Relaxed surfaces of Mn2CoAl (F-43m)

Miller indices refer to the conventional cell with roughly a = 5.7 Å. A slab's termination, or an adsorbate's site, needn't be the most stable one. Unless it was free, the lattice is the bulk crystal's, which may come from another functional.

A (110) slab with C added as an adsorbate (Al10CCo10Mn20, net moment 14 μB), relaxed in r2SCAN with the first 24 atoms held:
41
Lattice="4.1278 5.8375 0 -4.1278 5.8375 0 0 0 22.5355" pbc="T T F"
Mn 0 0.026 5.781
Al -2.064 4.318 5.799
Al 2.064 4.318 5.799
Mn 0 5.864 5.781
Co 0 2.965 5.934
Mn -2.064 7.319 5.882
Mn 2.064 7.319 5.882
Co 0 8.802 5.934
Al 0 1.438 7.942
Mn -2.064 2.921 7.949
Mn 2.064 2.921 7.949
Mn 0 4.389 7.946
Co -2.064 5.82 7.94
Co 2.064 5.82 7.94
Al 0 7.276 7.942
Mn 0 10.227 7.946
Co 0 2.917 10.018
Al -2.064 4.38 10.018
Al 2.064 4.38 10.018
Mn 0 5.834 10.018
Mn -2.064 7.282 10.018
Mn 2.064 7.282 10.018
Co 0 8.754 10.018
Mn 0 11.671 10.018
Mn 0 4.458 12.034
Mn 0 10.198 12.049
Al 0 1.413 12.142
Mn -2.043 2.928 12.106
Mn 2.043 2.928 12.106
Co -2.083 5.825 12.124
Co 2.083 5.825 12.124
Al 0 7.276 12.077
Co 0 3.111 14.031
Co 0 8.751 14.022
Mn 0 5.889 14.241
Mn -2.106 7.299 14.241
Mn 2.106 7.299 14.241
Mn 0 11.371 14.171
Al -2.045 4.27 14.29
Al 2.045 4.27 14.29
C 0 1.48 14.647

A (110) slab with C added as an adsorbate (Al10CCo10Mn20, net moment 15.5 μB), relaxed in r2SCAN with the first 24 atoms held:
41
Lattice="4.1278 5.8375 0 -4.1278 5.8375 0 0 0 22.5355" pbc="T T F"
Mn 0 0.026 5.781
Al -2.064 4.318 5.799
Al 2.064 4.318 5.799
Mn 0 5.864 5.781
Co 0 2.965 5.934
Mn -2.064 7.319 5.882
Mn 2.064 7.319 5.882
Co 0 8.802 5.934
Al 0 1.438 7.942
Mn -2.064 2.921 7.949
Mn 2.064 2.921 7.949
Mn 0 4.389 7.946
Co -2.064 5.82 7.94
Co 2.064 5.82 7.94
Al 0 7.276 7.942
Mn 0 10.227 7.946
Co 0 2.917 10.018
Al -2.064 4.38 10.018
Al 2.064 4.38 10.018
Mn 0 5.834 10.018
Mn -2.064 7.282 10.018
Mn 2.064 7.282 10.018
Co 0 8.754 10.018
Mn 0 11.671 10.018
Mn 0 4.387 12.046
Al 0 7.228 12.021
Al 0 1.477 12.087
Co -2.079 5.83 12.115
Co 2.079 5.83 12.115
Mn -2.044 8.764 12.105
Mn 2.044 8.764 12.105
Mn 0 10.248 12.151
Co 0 8.574 14.004
Co 0 3.055 14.074
Mn 0 5.808 14.226
Mn -2.079 7.337 14.189
Mn 2.079 7.337 14.189
Mn 0 0.289 14.325
Al -2.139 4.342 14.3
Al 2.139 4.342 14.3
C 0 10.182 14.7
